Relaxed structures: amorphous Ca70Zr20B5La5

A learned potential made each cell by melting and quenching, and DFT then relaxed it at 0 K.

A cell of the glass, with its volume free (5 B, 70 Ca, 5 La and 20 Zr atoms), relaxed in r2SCAN:
100
Lattice="15.4814 0 0 0 15.4814 0 0 0 15.4814" pbc="T T T"
Ca 6.235 5.942 0.154
Ca 9.478 11.4 0.374
Ca 5.803 15.43 0.589
Ca 8.074 2.906 0.906
Ca 12.973 12.354 0.853
Ca 10.259 15.218 1.035
Ca 0.071 3.336 1.561
Ca 13.086 6.744 1.712
Ca 6.393 9.863 1.85
Ca 11.613 3.446 1.99
Ca 3.92 3.247 2.074
Ca 0.685 13.214 2.188
Ca 9.15 7.098 2.377
Ca 2.652 9.753 2.486
Ca 11.245 9.848 3.135
Ca 7.726 13.474 3.114
Ca 4.333 13.008 3.242
Ca 13.463 0.393 3.264
Ca 0.714 6.456 3.38
Ca 4.402 6.784 3.382
Ca 14.8 10.107 3.957
Ca 7.063 4.518 4.198
Ca 9.418 1.609 4.323
Ca 1.753 0.515 4.389
Ca 5.524 0.799 4.401
Ca 11.036 13.168 4.379
Zr 8.106 10.744 4.831
Ca 14.119 3.646 5.143
Zr 7.123 7.872 5.067
Zr 5.132 10.004 5.192
Ca 10.295 5.137 5.71
Ca 2.635 4.018 5.81
Ca 14.52 13.388 5.829
Zr 9.895 8.591 5.939
La 2.418 11.967 5.877
Ca 13.212 7.315 5.995
Ca 2.212 7.999 6.283
Zr 12.318 10.671 6.307
Zr 5.947 12.502 6.351
La 8.023 14.937 6.751
La 11.641 0.448 6.921
B 8.238 7.232 7.119
Ca 6.103 3.038 7.174
Zr 7.201 9.688 7.421
B 9.835 7.033 7.647
Ca 9.53 11.883 7.658
Zr 9.292 2.356 7.84
Ca 5.518 6.743 7.815
Ca 0.081 1.173 7.888
Ca 3.9 15.075 8.006
Ca 14.966 9.717 8.205
La 12.449 3.231 8.377
Zr 11.509 9.272 8.498
Ca 3.853 10.383 8.515
Zr 8.612 5.165 8.603
Ca 15.343 5.683 8.967
Zr 11.517 6.259 9.043
Ca 12.603 12.901 9.067
Ca 0.761 12.927 9.278
Zr 8.78 8.067 9.466
Ca 3.213 3.203 9.732
Ca 6.646 12.991 9.812
Ca 9.79 15.254 10.091
Ca 6.966 2.232 10.418
B 10.919 8.291 10.576
Zr 10.296 3.279 10.844
Zr 13.044 7.567 11.12
Ca 5.988 9.403 11.061
Ca 13.155 0.954 11.243
Ca 9.678 10.641 11.341
Ca 1.449 0.301 11.403
Zr 12.984 4.511 11.399
Ca 6.537 5.81 11.389
Ca 2.896 6.465 11.519
Ca 1.062 9.459 11.551
Zr 10.072 6.407 11.749
Ca 3.382 12.21 11.656
Ca 13.268 10.729 11.844
Ca 4.771 15.341 12.367
Ca 0.652 3.399 12.896
B 11.087 4.538 12.879
B 12.011 6.011 13.099
Zr 8.598 4.002 13.24
Ca 11.292 13.672 13.184
Ca 8.293 0.518 13.344
Ca 0.02 13.151 13.427
La 14.679 6.609 13.487
Ca 4.61 3.236 13.637
Ca 6.807 12.302 13.68
Ca 8.108 8.306 13.888
Zr 10.893 2.462 14.017
Ca 4.081 9.015 14.197
Ca 11.716 8.567 14.26
Zr 13.062 4.271 14.484
Ca 13.769 0.706 14.945
Zr 10.352 5.452 14.923
Ca 3.395 12.483 15.212
Ca 2.112 0.54 15.339
Ca 0.08 9.701 15.333
Ca 2.288 6.092 15.476

A cell of the glass, with its volume free (5 B, 70 Ca, 5 La and 20 Zr atoms), relaxed in r2SCAN:
100
Lattice="15.4859 0 0 0 15.4859 0 0 0 15.4859" pbc="T T T"
Ca 0.89 3.364 0.151
Ca 14.082 14.589 0.221
Ca 6.134 8.211 0.271
Zr 2.743 9.404 0.267
Ca 9.342 10.171 0.363
Zr 1.464 12.292 0.513
Ca 15.142 8.83 0.852
Zr 4.77 11.261 1.315
Ca 5.65 4.105 1.4
Ca 2.859 6.179 1.386
B 5.464 13.501 1.742
La 7.994 13.144 1.779
Ca 8.494 2.138 2.13
Ca 8.551 6.209 2.054
Ca 11.774 8 2.228
Zr 5.414 0.314 2.257
La 2.016 0.698 2.409
Ca 12.195 11.554 2.402
Ca 11.173 15.103 2.669
Ca 14.154 1.956 2.893
Zr 3.256 13.438 2.894
Ca 14.943 5.748 2.981
Zr 4.227 8.936 3.069
Zr 1.881 10.623 3.092
Ca 11.496 4.324 3.517
B 4.204 11.213 3.804
Ca 15.119 13.192 3.792
La 7.009 9.971 3.872
Zr 5.799 13.005 4.039
Zr 5.59 2.536 4.133
Zr 1.543 7.873 4.1
Zr 14.449 9.353 4.08
Ca 2.451 3.727 4.35
Ca 5.382 6.154 4.518
Zr 4.214 0.186 4.992
Ca 7.762 0.201 5.024
Ca 9.648 12.509 5.173
Zr 13.03 7.061 5.258
Ca 8.337 4.077 5.467
Ca 9.677 7.74 5.486
B 15.309 7.224 5.577
Ca 11.556 1.145 5.922
Ca 2.85 12.832 6.005
Ca 0.787 0.601 6.056
Ca 14.596 4.311 6.248
Ca 4.213 9.647 6.199
La 0.424 9.969 6.424
La 12.251 10.162 6.489
Ca 2.15 6.524 7.022
Ca 5.3 3.295 7.382
Ca 6.464 13.178 7.389
Ca 13.825 13.626 7.47
Ca 11.178 4.891 7.68
Ca 6.778 7.137 7.831
Ca 8.6 10.376 8.163
Ca 14.126 7.43 8.303
Ca 8.416 1.456 8.426
Ca 1.942 3.037 8.456
Ca 10.297 13.725 8.829
Ca 4.008 15.307 8.858
Ca 12.948 1.847 9.255
Ca 1.565 12.35 9.38
Ca 5.103 10.313 9.725
Ca 10.685 7.872 9.772
Ca 13.673 10.935 10.133
Ca 0.568 0.165 10.169
Ca 4.05 5.969 10.202
Ca 8.148 4.822 10.335
Ca 1.679 8.874 10.327
Ca 15.186 4.906 10.643
Ca 6.897 13.872 11.13
Ca 5.819 2.148 11.348
Ca 12.801 14.172 11.622
Ca 9.884 1.137 11.817
Ca 11.644 4.525 11.769
Ca 7.24 8.28 11.82
Ca 10.08 11.065 11.892
Zr 3.617 12.201 12.035
Ca 2.298 2.845 12.132
Ca 13.624 8.009 12.356
Zr 3.309 14.901 12.417
Zr 0.597 13.277 12.623
Ca 14.326 1.74 13.013
Zr 4.123 9.479 13.162
Zr 1.45 10.604 13.348
Ca 1.54 6.85 13.49
Ca 4.987 5.582 13.553
Ca 10.185 7.323 13.88
Ca 6.599 11.629 13.916
B 2.494 12.926 13.946
Ca 8.322 4.017 14.114
Ca 13.407 11.23 14.21
B 3.411 11.524 14.536
Ca 10.469 13.754 14.54
Ca 7.307 0.193 14.564
Zr 1.642 15.203 14.684
Ca 4.203 1.865 14.823
Ca 13.249 5.349 15.122
Zr 4.288 13.843 15.223
Ca 11.411 2.088 15.297

A cell of the glass, with its volume free (5 B, 70 Ca, 5 La and 20 Zr atoms), relaxed in r2SCAN:
100
Lattice="15.5153 0 0 0 15.5153 0 0 0 15.5153" pbc="T T T"
Ca 13.514 11.425 0.163
Ca 7.791 12.194 0.375
Ca 7.504 8.431 0.552
Ca 0.795 8.479 0.619
La 1.644 1.835 0.694
Ca 7.655 1.784 0.655
Ca 4.222 10.642 0.855
Ca 11.7 1.936 1.001
Ca 12.704 7.851 1.224
Ca 1.612 13.238 1.334
Ca 4.287 6.955 1.543
Zr 4.618 3.518 1.752
Zr 6.961 4.831 2.183
Ca 9.862 14.467 2.203
Ca 13.59 14.486 2.188
La 3.825 0.707 2.707
Ca 10.7 10.588 2.804
Ca 1.266 5.28 2.875
Zr 6.787 14.929 2.93
Zr 9.352 3.466 3.068
Ca 14.723 2.134 3.271
Ca 12.403 4.873 3.283
Ca 9.377 6.991 3.434
B 8.569 1.132 3.486
Zr 4.779 12.822 3.572
Ca 14.972 11.228 3.814
Zr 7.909 12.263 3.863
Zr 6.493 2.402 4.101
Ca 5.967 9.493 4.063
Ca 2.401 9.05 4.172
Zr 10.906 0.984 4.459
Ca 1.129 14.803 4.585
Ca 14.426 7.691 4.673
B 8.789 2.114 4.93
Ca 5.079 5.744 4.894
Ca 11.889 13.384 5.089
Ca 2.675 2.882 5.365
Zr 8.296 15.128 5.51
Zr 8.155 4.528 5.616
Zr 10.953 3.265 5.86
Ca 14.609 4.394 6.14
Ca 8.757 9.338 6.149
La 2.956 12.027 6.131
La 5.058 0.029 6.208
Zr 6.327 12.306 6.22
B 7.661 2.116 6.309
B 9.311 1.558 6.514
Ca 12.384 9.951 6.539
Ca 13.858 0.868 6.622
Zr 9.276 12.564 6.782
La 10.923 6.192 6.982
Ca 2.097 6.57 7.013
Zr 6.017 3.343 7.415
Zr 0.537 9.741 7.355
Ca 14.789 12.868 7.356
B 7.105 14.186 7.406
Zr 10.691 0.022 7.576
Ca 4.387 9.267 8.113
Zr 9.086 3.343 8.161
Zr 7.637 0.854 8.389
Ca 7.386 6.514 8.443
Ca 1.837 15.466 8.402
Ca 14.119 6.988 8.65
Ca 1.299 3.53 8.945
Ca 11.645 12.663 9.12
Ca 12.625 3.275 9.164
Ca 7.559 10.641 9.243
Zr 8.551 13.872 9.222
Ca 5.198 13.501 9.294
Zr 14.392 10.13 9.359
Ca 10.948 9.176 9.946
Ca 1.753 11.867 9.859
Ca 4.614 1.708 10.182
Ca 14.132 15.431 10.382
Ca 1.523 8.297 10.537
Ca 4.25 5.452 10.707
Ca 10.337 0.65 10.816
Ca 7.761 3.503 11.38
Ca 10.963 5.811 11.449
Ca 14.992 5.317 11.74
Ca 13.507 12.083 12.041
Ca 7.633 7.933 12.076
Ca 9.222 11.977 12.082
Ca 1.081 2.212 12.333
Ca 2.746 14.529 12.405
Ca 7.09 15.053 12.398
Ca 5.387 11.52 12.521
Ca 13.944 8.547 12.785
Ca 12.606 2.553 12.968
Ca 4.008 8.277 13.423
Ca 1.372 11.173 13.552
Ca 4.534 2.09 13.945
Ca 10.574 9.386 14.14
Ca 11.065 14.377 14.149
Ca 14.81 15.037 14.28
Ca 2.346 5.155 14.374
Ca 6.21 5.214 14.403
Ca 9.948 5.277 15.356
Ca 14.331 4.654 15.476
Ca 4.842 14.284 15.502

A cell of the glass, with its volume free (5 B, 70 Ca, 5 La and 20 Zr atoms), relaxed in r2SCAN:
100
Lattice="15.4889 0 0 0 15.4889 0 0 0 15.4889" pbc="T T T"
Zr 4.86 2.194 0.013
Ca 10.962 4.033 0.596
Ca 9.761 0.89 0.651
Ca 0.766 14.362 0.77
Ca 12.359 14.301 0.875
Ca 8.811 6.674 1.344
Ca 1.66 10.579 1.28
Zr 6.462 0.209 1.403
Zr 7.227 3.148 1.606
Ca 8.303 13.022 1.595
Ca 14.315 4.967 1.738
Ca 4.643 12.575 1.71
Ca 2.667 7.094 1.943
Ca 10.627 10.326 1.945
Zr 3.506 0.458 2.144
Ca 6.157 9.153 2.068
Zr 4.416 4.163 2.518
B 5.278 1.911 2.561
Ca 14.379 8.415 2.619
La 1.396 2.938 2.91
Ca 14.013 12.048 3.024
Zr 6.638 5.606 3.439
Zr 11.691 2.151 3.454
Zr 8.735 1.151 3.643
Zr 9.1 4.207 3.698
La 14.519 0.645 3.803
B 4.09 2.101 3.824
Ca 11.81 6.168 3.836
Ca 1.849 13.397 4.034
Ca 11.033 14.15 4.215
Zr 6.418 2.744 4.562
Ca 5.636 14.814 4.569
Ca 0.928 5.971 4.919
Ca 8.749 7.858 4.942
Ca 8.328 11.563 5.115
Zr 2.467 0.964 5.209
Ca 0.94 9.927 5.205
Ca 4.46 7.172 5.298
La 12.253 9.785 5.277
Zr 14.058 3.688 5.407
Zr 3.519 3.838 5.409
Ca 4.594 10.918 5.378
B 1.119 3.14 5.674
Zr 10.128 2.887 5.882
Zr 13.977 7.521 6.347
Zr 12.425 1.22 6.425
Ca 14.409 13.555 6.549
La 8.779 0.46 6.937
Ca 7.491 4.917 6.932
Zr 15.474 1.371 6.966
B 2.171 2.58 6.968
B 14.149 5.381 7.084
Ca 11.378 5.68 7.216
Ca 4.749 1.41 7.521
Ca 2.746 13.639 7.495
Zr 0.753 4.38 7.746
Ca 10.81 12.793 7.668
Ca 6.651 8.803 7.975
Ca 2.084 8.014 8.189
Ca 6.552 13.04 8.168
Ca 10.854 9.056 8.329
Zr 13.633 3.302 8.392
Ca 14.392 10.357 8.356
Ca 4.102 4.831 8.547
La 13.234 0.204 9.387
Ca 10.595 2.814 9.452
Ca 1.885 1.668 9.559
Ca 14.054 6.628 9.607
Ca 7.187 2.583 10.024
Ca 4.062 10.832 10.286
Ca 0.682 13.486 10.297
Ca 9.136 6.434 10.401
Ca 9.108 14.593 10.578
Ca 8.452 10.742 10.696
Ca 12.454 12.27 10.849
Ca 4.656 14.802 11.138
Ca 5.61 7.089 11.29
Ca 1.855 5.918 11.425
Ca 14.846 2.972 11.701
Ca 0.45 9.766 11.655
Ca 11.902 8.917 12.007
Ca 4.466 3.273 12.207
Ca 12.087 5.104 12.584
Ca 11.226 1.311 12.815
Ca 14.16 14.498 13.101
Ca 8.293 4.21 13.441
Ca 1.966 0.902 13.527
Ca 2.376 12.504 13.541
Ca 7.247 0.579 13.571
Ca 6.295 12.171 13.696
Ca 8.27 8.685 13.846
Ca 10.236 12.501 13.831
Ca 3.721 8.963 13.988
Ca 15.397 7.354 14.399
Ca 13.866 11.028 14.747
Zr 4.43 14.82 14.888
Ca 1.985 4.233 14.982
Ca 5.489 5.797 15.202
Ca 11.932 7.614 15.424
Ca 14.019 1.969 15.453

A cell of the glass, with its volume free (5 B, 70 Ca, 5 La and 20 Zr atoms), relaxed in r2SCAN:
100
Lattice="15.519 0 0 0 15.519 0 0 0 15.519" pbc="T T T"
Ca 7.783 12.276 0.686
Ca 1.78 13.356 0.67
Zr 5.544 8.441 0.813
Ca 8.506 6.559 0.976
Ca 8.34 0.372 1.204
Ca 11.516 13.582 1.234
Ca 11.894 2.232 1.436
Ca 5.743 3.185 1.393
Ca 2.977 5.96 1.547
B 5.621 10.663 1.763
Ca 12.101 6.13 1.986
La 2.432 9.655 2.035
Ca 0.058 3.451 2.14
Ca 14.624 11.335 2.225
Zr 7.547 9.539 2.341
Ca 2.762 0.864 2.358
La 10.51 9.998 2.369
Ca 5.071 13.169 2.749
Ca 14.453 15.11 3.338
Ca 9.162 3.655 3.47
Ca 6.056 6.54 3.708
Ca 15.328 6.519 3.964
Ca 5.058 9.95 4.284
La 12.935 9.073 4.416
Ca 3.54 3.868 4.574
Ca 10.087 0.108 4.746
Ca 6.065 0.885 4.676
Ca 8.281 11.996 4.795
Ca 1.8 12.881 4.794
Ca 13.257 2.716 4.874
Zr 2.817 7.338 4.901
Ca 12.113 12.478 4.883
Ca 9.192 7.983 5.032
Zr 0.837 9.457 5.088
Ca 11.77 5.69 5.771
Ca 1.221 1.183 5.964
Ca 7.217 4.316 6.413
B 1.479 7.834 6.752
Zr 3.272 9.568 6.922
Ca 4.792 12.996 7
Ca 1.02 4.969 7.069
Ca 14.875 11.469 7.141
Ca 13.346 15.196 7.186
La 14.148 7.89 7.387
Ca 10.283 2.744 7.459
Ca 4.477 6.372 7.528
Ca 6.767 9.296 7.525
B 0.947 9.228 7.598
Ca 10.989 10.245 7.684
Ca 7.307 0.74 8.24
Ca 3.997 2.434 8.29
Ca 13.713 3.124 8.602
Ca 9.89 6.614 8.921
Zr 2.15 10.937 9.001
Ca 8.2 12.755 8.951
Zr 1.887 7.483 9.114
Ca 1.162 14.43 9.065
B 3.777 8.993 9.194
Ca 10.765 15.316 9.828
Zr 15.276 9.398 9.929
Ca 7.04 4.162 10.081
Zr 4.989 10.75 10.107
Ca 13.251 12.487 10.13
Ca 4.669 14.423 10.429
Zr 5.395 7.7 10.457
Ca 14.241 6.195 10.745
Ca 1.285 3.144 10.816
Ca 8.372 9.701 10.777
Zr 3.778 5.545 10.957
Ca 10.889 3.484 11.245
Ca 12.031 9.239 11.312
Ca 14.073 0.5 11.369
Zr 2.661 9.17 11.49
Zr 0.722 11.616 11.646
Ca 7.966 0.497 12.158
Ca 4.779 2.323 12.231
Ca 8.184 6.557 12.447
B 4.035 7.408 12.45
Zr 1.722 6.381 12.637
Zr 3.505 11.786 12.734
Ca 6.724 12.515 12.723
Zr 15.235 8.875 12.788
Ca 10.374 12.557 12.773
Ca 1.845 14.949 12.795
Zr 5.534 9.29 12.949
Ca 14.075 3.765 13.743
Ca 11.327 0.511 13.779
Ca 11.631 6.499 13.768
Ca 14.05 12.838 13.829
Ca 5.213 5.692 14.072
Ca 8.863 3.448 14.526
Zr 3.177 8.415 14.538
Ca 8.916 9.449 14.512
Zr 1.185 10.61 14.536
Ca 2.232 3.201 14.591
Ca 4.996 15.058 14.849
Ca 12.79 9.712 15.144
Ca 14.899 0.562 15.356
Zr 4.434 11.216 15.37
La 15.431 7.182 15.455

A cell of the glass, with its volume free (5 B, 70 Ca, 5 La and 20 Zr atoms), relaxed in r2SCAN:
100
Lattice="15.5096 0 0 0 15.5096 0 0 0 15.5096" pbc="T T T"
Ca 5.097 3.929 0.025
Ca 5.749 15.464 0.056
B 11.917 5.036 0.401
Ca 2.159 1.373 0.483
Zr 12.293 7.453 0.528
Zr 14.451 5.023 0.855
Ca 14.874 14.234 0.95
Ca 12.488 10.816 1.107
Ca 8.296 12.789 1.125
Ca 2.616 7.331 1.227
Ca 11.183 15.149 1.274
Ca 8.413 2.24 1.405
Zr 12.142 2.922 1.432
Ca 9.673 5.583 1.845
Ca 5.014 10.073 1.773
Ca 0.949 10.666 1.817
Ca 8.766 9.118 2.152
Zr 14.631 7.648 2.522
Ca 1.981 4.315 2.637
Ca 6.087 6.171 2.929
La 14.759 2.368 2.983
Zr 12.602 5.284 3.149
Ca 4.805 1.747 3.195
B 15.041 5.434 3.239
Ca 2.143 14.385 3.361
Zr 11.862 8.205 3.453
Ca 5.694 13.14 3.802
Ca 10.524 12.043 4.041
Ca 8.613 15.248 4.235
Ca 13.417 14.539 4.437
Ca 11.299 2.502 4.602
Ca 14.167 10.411 4.795
Ca 1.503 7.39 4.857
Ca 2.9 10.876 4.974
Zr 1.614 1.816 5.123
Zr 15.21 4.359 5.285
Ca 10.013 6.029 5.398
Zr 13.652 6.93 5.409
Ca 6.602 9.573 5.353
Ca 7.528 3.002 5.568
Ca 3.964 4.653 5.608
Ca 10.271 9.307 6.372
Ca 4.601 0.271 6.452
Ca 0.939 13.858 6.85
Ca 14.266 1.496 7.11
Ca 6.932 6.326 7.204
Ca 8.419 12.565 7.199
Ca 10.645 0.363 7.443
Ca 12.489 12.428 7.499
La 1.882 2.994 7.612
Ca 12.468 4.573 7.702
Ca 3.88 8.112 7.835
Ca 0.67 10.111 7.905
Ca 4.71 12.111 8.138
Ca 0.303 6.19 8.195
La 12.905 8.541 8.644
Zr 7.746 9.195 8.815
Ca 9.142 3.588 8.91
Ca 5.26 3.239 8.967
Zr 9.936 7.024 9.006
Ca 7.17 0.092 9.486
Ca 2.688 0.097 9.585
Zr 10.511 9.992 9.685
Ca 14.369 14.93 10.035
Ca 10.679 13.977 10.429
Zr 12.828 6.154 10.727
Ca 7.776 11.94 10.719
B 11.136 7.823 10.788
Ca 0.001 3.243 10.883
Ca 3.2 5.837 10.907
Ca 6.96 6.137 10.872
Ca 13.51 11.344 10.867
Ca 1.861 11.967 10.861
Ca 5.066 9.473 10.959
Ca 0.241 8.224 11.244
Ca 11.759 2.487 11.257
Zr 8.954 8.656 11.672
Zr 10.322 5.812 12.224
Ca 4.915 13.877 12.151
Ca 3.891 2.129 12.426
Ca 7.71 2.76 12.42
Zr 12.242 8.441 12.759
B 8.321 6.85 12.98
Ca 1.083 14.969 13.006
Ca 12.702 14.493 13.431
Ca 10.51 11.355 13.491
Ca 8.802 14.956 13.476
Zr 12.986 5.463 13.684
Ca 2.882 9.483 13.823
Ca 15.075 11.406 13.948
Ca 1.518 4.808 14.06
Ca 6.658 10.965 14.053
Ca 14.236 2.146 14.414
La 6.197 7.377 14.428
Zr 10.716 3.354 14.549
Zr 8.329 5.219 14.582
La 15.039 7.744 14.59
Zr 9.702 7.965 14.58
B 10.732 5.723 14.855
Ca 3.167 12.901 15.426
